Relaxed structures from a DFT study of the reaction SiH2Cl2(g) → SiH2Cl* + Cl* (dissociative adsorption) at the two atoms of one dimer (bare Si and bare Si) on otherwise H-covered Si0.5Ge0.5(001)-2×1

They can include metastable forms and reference structures, such as a clean host or a free molecule. Learned potentials proposed many of the starting structures, and made any amorphous part.

A slab (Cl2Ge55H48Si58), relaxed in r2SCAN+rVV10 with the first 64 atoms held:
163
Lattice="15.6879 0 0 0 15.6879 0 0 0 27.5" pbc="T T F"
H 1.961 0.828 6.032
H 5.883 0.79 6
H 9.805 0.828 6.032
H 13.727 0.79 6
H 1.961 3.094 6.032
H 5.883 3.132 6
H 9.805 3.094 6.032
H 13.727 3.132 6
H 1.961 4.75 6.032
H 5.883 4.75 6.032
H 9.805 4.712 6
H 13.727 4.712 6
H 1.961 7.016 6.032
H 5.883 7.016 6.032
H 9.805 7.054 6
H 13.727 7.054 6
H 1.961 8.634 6
H 5.883 8.634 6
H 9.805 8.634 6
H 13.727 8.672 6.032
H 13.727 10.938 6.032
H 1.961 10.976 6
H 5.883 10.976 6
H 9.805 10.976 6
H 1.961 12.594 6.032
H 5.883 12.594 6.032
H 9.805 12.556 6
H 13.727 12.594 6.032
H 1.961 14.86 6.032
H 5.883 14.86 6.032
H 9.805 14.898 6
H 13.727 14.86 6.032
Si 1.961 1.961 7
Ge 5.883 1.961 7
Si 9.805 1.961 7
Ge 13.727 1.961 7
Si 1.961 5.883 7
Si 5.883 5.883 7
Ge 9.805 5.883 7
Ge 13.727 5.883 7
Ge 1.961 9.805 7
Ge 5.883 9.805 7
Ge 9.805 9.805 7
Si 13.727 9.805 7
Si 1.961 13.727 7
Si 5.883 13.727 7
Ge 9.805 13.727 7
Si 13.727 13.727 7
Si 0 1.961 8.387
Ge 3.922 1.961 8.387
Si 7.844 1.961 8.387
Ge 11.766 1.961 8.387
Ge 0 5.883 8.387
Si 3.922 5.883 8.387
Ge 7.844 5.883 8.387
Ge 11.766 5.883 8.387
Ge 0 9.805 8.387
Si 3.922 9.805 8.387
Si 7.844 9.805 8.387
Si 11.766 9.805 8.387
Ge 0 13.727 8.387
Ge 3.922 13.727 8.387
Si 7.844 13.727 8.387
Si 11.766 13.727 8.387
Si 7.842 0.002 9.729
Si 3.942 3.948 9.733
Si 7.842 11.765 9.721
Si 11.774 11.767 9.719
Ge 3.925 0 9.813
Si 15.658 0.029 9.754
Ge 7.801 3.894 9.772
Si 11.813 3.92 9.771
Ge 15.625 3.893 9.785
Ge 3.925 7.848 9.762
Si 15.683 7.846 9.763
Ge 7.845 7.872 9.792
Ge 11.792 7.876 9.789
Ge 3.931 11.733 9.782
Si 15.67 11.762 9.765
Ge 11.8 15.657 9.801
Si 9.803 11.779 11.01
Si 1.911 0.02 11.071
Ge 1.986 3.899 11.07
Ge 9.825 3.884 11.071
Si 1.933 7.873 11.062
Si 9.82 7.889 11.111
Si 1.927 11.739 11.061
Si 9.775 15.674 11.066
Si 13.77 0.001 11.215
Ge 5.834 3.923 11.243
Si 13.691 3.895 11.231
Ge 13.777 7.862 11.238
Ge 5.927 11.755 11.226
Ge 13.716 11.771 11.198
Ge 5.927 15.682 11.235
Ge 5.881 7.858 11.264
Si 9.789 13.714 12.343
Si 1.968 1.936 12.406
Si 9.801 1.915 12.391
Ge 1.949 5.913 12.406
Ge 9.854 5.902 12.421
Si 1.945 9.807 12.379
Si 9.829 9.857 12.369
Ge 1.942 13.721 12.377
Si 13.724 1.945 12.591
Si 13.753 9.821 12.648
Si 13.766 13.752 12.603
Ge 5.846 1.957 12.715
Ge 5.872 5.891 12.723
Ge 13.75 5.853 12.678
Ge 5.883 9.811 12.743
Ge 5.905 13.713 12.715
Ge 11.681 13.733 13.825
Si 3.749 1.94 13.932
Ge 0.081 1.987 13.885
Ge 11.678 1.967 13.878
Si 0.12 5.891 13.936
Ge 11.679 9.735 13.903
Si 0.107 9.808 13.86
Si 3.74 9.797 13.918
Si 8.022 9.866 13.925
Si 0.08 13.693 13.89
Si 3.782 13.715 13.916
Si 8.026 13.7 13.909
Ge 7.985 1.924 13.954
Ge 3.781 5.923 14.017
Ge 7.968 5.871 14.03
Ge 11.686 5.95 14.024
Si 8.986 7.894 14.765
Si 0.681 3.946 15.144
Si 0.676 7.873 15.097
Si 0.667 11.748 15.089
Ge 3.117 11.764 15.143
Si 8.658 11.787 15.137
Ge 11.097 11.761 15.133
Si 8.609 15.621 15.146
Ge 0.671 15.652 15.149
Ge 3.123 3.885 15.2
Si 11.13 3.915 15.158
Si 3.077 7.907 15.167
Ge 3.168 15.662 15.169
Ge 11.048 15.673 15.155
Ge 8.698 3.879 15.252
Si 11.218 7.888 15.417
H 11.673 3.826 16.546
H 0.126 3.917 16.529
H 0.13 7.909 16.486
H 0.125 11.731 16.48
H 8.12 11.79 16.528
H 8.073 15.595 16.539
H 3.651 3.84 16.644
H 3.515 7.961 16.588
H 3.635 11.757 16.59
H 11.645 11.819 16.568
H 11.623 15.638 16.58
H 0.117 15.665 16.583
H 3.699 15.662 16.61
H 8.158 3.867 16.69
H 8.22 7.937 16.858
Cl 5.961 6.244 17.329
Cl 5.933 9.604 17.271
Si 7.008 7.941 17.735
H 7.367 7.967 19.163

A slab (Cl2Ge55H48Si58), relaxed in r2SCAN+rVV10 with the first 64 atoms held:
163
Lattice="15.6879 0 0 0 15.6879 0 0 0 27.5" pbc="T T F"
H 1.961 0.828 6.032
H 5.883 0.79 6
H 9.805 0.828 6.032
H 13.727 0.79 6
H 1.961 3.094 6.032
H 5.883 3.132 6
H 9.805 3.094 6.032
H 13.727 3.132 6
H 1.961 4.75 6.032
H 5.883 4.75 6.032
H 9.805 4.712 6
H 13.727 4.712 6
H 1.961 7.016 6.032
H 5.883 7.016 6.032
H 9.805 7.054 6
H 13.727 7.054 6
H 1.961 8.634 6
H 5.883 8.634 6
H 9.805 8.634 6
H 13.727 8.672 6.032
H 13.727 10.938 6.032
H 1.961 10.976 6
H 5.883 10.976 6
H 9.805 10.976 6
H 1.961 12.594 6.032
H 5.883 12.594 6.032
H 9.805 12.556 6
H 13.727 12.594 6.032
H 1.961 14.86 6.032
H 5.883 14.86 6.032
H 9.805 14.898 6
H 13.727 14.86 6.032
Si 1.961 1.961 7
Ge 5.883 1.961 7
Si 9.805 1.961 7
Ge 13.727 1.961 7
Si 1.961 5.883 7
Si 5.883 5.883 7
Ge 9.805 5.883 7
Ge 13.727 5.883 7
Ge 1.961 9.805 7
Ge 5.883 9.805 7
Ge 9.805 9.805 7
Si 13.727 9.805 7
Si 1.961 13.727 7
Si 5.883 13.727 7
Ge 9.805 13.727 7
Si 13.727 13.727 7
Si 0 1.961 8.387
Ge 3.922 1.961 8.387
Si 7.844 1.961 8.387
Ge 11.766 1.961 8.387
Ge 0 5.883 8.387
Si 3.922 5.883 8.387
Ge 7.844 5.883 8.387
Ge 11.766 5.883 8.387
Ge 0 9.805 8.387
Si 3.922 9.805 8.387
Si 7.844 9.805 8.387
Si 11.766 9.805 8.387
Ge 0 13.727 8.387
Ge 3.922 13.727 8.387
Si 7.844 13.727 8.387
Si 11.766 13.727 8.387
Si 7.838 0.001 9.727
Si 3.953 3.949 9.736
Si 7.842 11.767 9.718
Si 11.778 11.768 9.717
Ge 3.92 0 9.811
Si 15.652 0.029 9.757
Ge 7.816 3.897 9.779
Si 11.826 3.918 9.766
Ge 15.634 3.892 9.785
Ge 3.925 7.847 9.762
Si 15.681 7.845 9.763
Ge 7.831 7.87 9.79
Ge 11.776 7.875 9.791
Ge 3.936 11.732 9.785
Si 15.676 11.764 9.763
Ge 11.795 15.657 9.803
Si 9.806 11.787 11.001
Si 1.907 0.019 11.071
Ge 1.993 3.899 11.071
Ge 9.854 3.888 11.075
Si 1.93 7.873 11.06
Si 9.8 7.891 11.111
Si 1.929 11.738 11.061
Si 9.768 15.674 11.065
Si 13.763 -0.001 11.223
Ge 5.846 3.931 11.248
Si 13.7 3.888 11.228
Ge 13.766 7.865 11.231
Ge 5.933 11.748 11.23
Ge 13.723 11.777 11.193
Ge 5.92 15.682 11.229
Ge 5.872 7.856 11.272
Si 9.778 13.714 12.343
Si 1.965 1.935 12.407
Si 9.791 1.916 12.388
Ge 1.95 5.914 12.405
Ge 9.786 5.907 12.432
Si 1.942 9.806 12.38
Si 9.763 9.868 12.351
Ge 1.938 13.72 12.378
Si 13.717 1.945 12.601
Si 13.769 9.823 12.638
Si 13.759 13.747 12.616
Ge 5.843 1.955 12.706
Ge 5.896 5.891 12.739
Ge 13.768 5.856 12.668
Ge 5.899 13.715 12.705
Ge 5.906 9.809 12.753
Ge 11.672 9.834 13.843
Ge 11.665 13.725 13.834
Si 3.749 1.939 13.929
Ge 0.079 1.985 13.888
Ge 11.661 1.954 13.876
Si 0.113 9.807 13.88
Si 3.752 9.8 13.898
Si 0.079 13.691 13.895
Si 3.781 13.713 13.914
Si 8.01 13.698 13.905
Ge 7.973 1.932 13.951
Ge 11.705 5.843 14.021
Si 0.131 5.893 13.95
Ge 3.792 5.919 14.002
Si 8.034 9.773 13.955
Ge 7.982 5.975 14.066
Si 10.7 7.862 14.733
Si 0.689 3.941 15.148
Si 0.719 7.873 15.108
Si 0.676 11.75 15.099
Ge 3.127 11.757 15.139
Si 8.57 11.757 15.12
Si 8.588 15.623 15.14
Ge 3.131 3.887 15.196
Ge 8.611 3.914 15.246
Si 11.045 3.865 15.18
Si 3.126 7.909 15.16
Ge 11.009 11.778 15.153
Ge 0.673 15.65 15.153
Ge 3.17 15.661 15.167
Ge 11.027 15.666 15.16
Si 8.496 7.939 15.417
H 11.642 3.796 16.544
H 0.133 3.917 16.535
H 13.66 6.099 16.477
H 0.2 7.901 16.51
H 0.133 11.732 16.49
H 8.053 11.786 16.52
H 8.053 15.599 16.533
H 3.657 3.844 16.639
H 3.612 7.969 16.57
H 3.654 11.741 16.582
H 11.611 11.773 16.567
H 11.604 15.638 16.584
H 0.118 15.665 16.586
H 3.701 15.662 16.609
H 8.114 3.846 16.699
Cl 12.963 8.794 17.217
Si 13.38 6.849 17.716
Cl 11.74 6.043 18.62
H 14.507 6.839 18.662

A slab (Cl2Ge55H48Si58), relaxed in r2SCAN+rVV10 with the first 64 atoms held:
163
Lattice="15.6879 0 0 0 15.6879 0 0 0 27.5" pbc="T T F"
H 1.961 0.828 6.032
H 5.883 0.79 6
H 9.805 0.828 6.032
H 13.727 0.79 6
H 1.961 3.094 6.032
H 5.883 3.132 6
H 9.805 3.094 6.032
H 13.727 3.132 6
H 1.961 4.75 6.032
H 5.883 4.75 6.032
H 9.805 4.712 6
H 13.727 4.712 6
H 1.961 7.016 6.032
H 5.883 7.016 6.032
H 9.805 7.054 6
H 13.727 7.054 6
H 1.961 8.634 6
H 5.883 8.634 6
H 9.805 8.634 6
H 13.727 8.672 6.032
H 13.727 10.938 6.032
H 1.961 10.976 6
H 5.883 10.976 6
H 9.805 10.976 6
H 1.961 12.594 6.032
H 5.883 12.594 6.032
H 9.805 12.556 6
H 13.727 12.594 6.032
H 1.961 14.86 6.032
H 5.883 14.86 6.032
H 9.805 14.898 6
H 13.727 14.86 6.032
Si 1.961 1.961 7
Ge 5.883 1.961 7
Si 9.805 1.961 7
Ge 13.727 1.961 7
Si 1.961 5.883 7
Si 5.883 5.883 7
Ge 9.805 5.883 7
Ge 13.727 5.883 7
Ge 1.961 9.805 7
Ge 5.883 9.805 7
Ge 9.805 9.805 7
Si 13.727 9.805 7
Si 1.961 13.727 7
Si 5.883 13.727 7
Ge 9.805 13.727 7
Si 13.727 13.727 7
Si 0 1.961 8.387
Ge 3.922 1.961 8.387
Si 7.844 1.961 8.387
Ge 11.766 1.961 8.387
Ge 0 5.883 8.387
Si 3.922 5.883 8.387
Ge 7.844 5.883 8.387
Ge 11.766 5.883 8.387
Ge 0 9.805 8.387
Si 3.922 9.805 8.387
Si 7.844 9.805 8.387
Si 11.766 9.805 8.387
Ge 0 13.727 8.387
Ge 3.922 13.727 8.387
Si 7.844 13.727 8.387
Si 11.766 13.727 8.387
Si 7.838 0.001 9.728
Si 3.952 3.949 9.736
Si 7.842 11.765 9.721
Si 11.777 11.769 9.715
Ge 3.92 0 9.81
Si 15.652 0.029 9.757
Ge 7.812 3.897 9.779
Si 11.825 3.917 9.763
Ge 15.637 3.891 9.783
Ge 3.926 7.847 9.763
Si 15.683 7.845 9.763
Ge 7.831 7.871 9.794
Ge 11.775 7.875 9.791
Ge 3.938 11.732 9.784
Si 15.677 11.764 9.762
Ge 11.795 15.657 9.803
Si 9.809 11.784 11.004
Si 1.907 0.021 11.07
Ge 1.994 3.901 11.072
Ge 9.852 3.883 11.069
Si 1.932 7.873 11.062
Si 9.801 7.89 11.117
Si 1.931 11.74 11.06
Si 9.769 15.673 11.067
Si 13.762 0 11.222
Si 13.7 3.883 11.221
Ge 13.766 7.865 11.228
Ge 5.931 11.746 11.234
Ge 13.722 11.782 11.186
Ge 5.92 15.682 11.23
Ge 5.842 3.934 11.253
Ge 5.871 7.856 11.277
Si 9.777 13.712 12.343
Si 1.965 1.936 12.405
Si 9.793 1.915 12.39
Ge 1.952 5.915 12.409
Ge 9.786 5.897 12.427
Si 1.947 9.808 12.378
Si 9.773 9.866 12.363
Ge 1.938 13.722 12.376
Si 13.718 1.945 12.6
Si 13.773 9.831 12.627
Si 13.76 13.749 12.612
Ge 5.84 1.955 12.707
Ge 13.771 5.848 12.654
Ge 5.883 5.894 12.749
Ge 5.897 13.715 12.707
Ge 5.898 9.809 12.763
Ge 11.666 13.729 13.831
Si 3.746 1.942 13.93
Ge 7.972 1.93 13.949
Ge 0.078 1.986 13.886
Ge 11.663 1.955 13.882
Si 0.124 5.891 13.941
Si 0.113 9.812 13.864
Si 3.743 9.797 13.913
Ge 11.693 9.845 13.859
Si 0.079 13.694 13.892
Si 3.778 13.716 13.914
Si 8.009 13.699 13.906
Ge 11.713 5.829 14.006
Ge 3.781 5.926 14.022
Si 8.033 9.786 13.955
Ge 7.978 5.958 14.06
Si 10.732 7.854 14.706
Si 0.681 3.943 15.147
Si 0.678 7.876 15.101
Si 0.672 11.752 15.092
Ge 3.122 11.763 15.142
Si 8.573 11.763 15.129
Si 8.588 15.624 15.141
Ge 3.122 3.886 15.201
Ge 8.613 3.907 15.248
Si 11.047 3.867 15.184
Si 3.083 7.912 15.172
Ge 11.012 11.79 15.16
Ge 0.671 15.652 15.15
Ge 3.167 15.663 15.167
Ge 11.027 15.666 15.16
Si 8.536 7.932 15.354
H 0.122 3.916 16.53
H 0.123 7.913 16.487
H 0.125 11.731 16.48
H 8.057 11.789 16.529
H 8.054 15.6 16.534
H 3.641 3.828 16.646
H 11.636 3.821 16.553
H 3.526 7.979 16.591
H 3.638 11.76 16.588
H 11.611 11.79 16.574
H 11.605 15.633 16.584
H 0.115 15.665 16.583
H 3.697 15.663 16.609
H 8.117 3.838 16.701
Cl 5.86 6.111 17.455
Cl 5.962 9.464 17.717
Si 6.508 7.693 18.58
H 7.973 7.643 18.692
H 5.831 7.609 19.885
